Relaxed crystal structures

VO2 (Cm), relaxed in r2SCAN+U:
{"group": "Cm", "cell": {"a": 4.802, "b": 8.365, "c": 4.332, "beta": 91.62}, "sites": [["V", "2a", 0, 0, 0], ["V", "4b", 0.0131, 0.3266, 0.4978], ["O", "2a", 0.3346, 0, 0.2665], ["O", "2a", 0.6896, 0, 0.7396], ["O", "4b", 0.1704, 0.1716, 0.7422], ["O", "4b", 0.3384, 0.3342, 0.2514]]}

VO2 (P-31m), relaxed in r2SCAN:
{"group": "P-31m", "cell": {"a": 4.785, "c": 4.319}, "sites": [["V", "1a", 0, 0, 0], ["V", "2d", "1/3", "2/3", 0.5], ["O", "6k", 0.3309, 0, 0.2566]]}
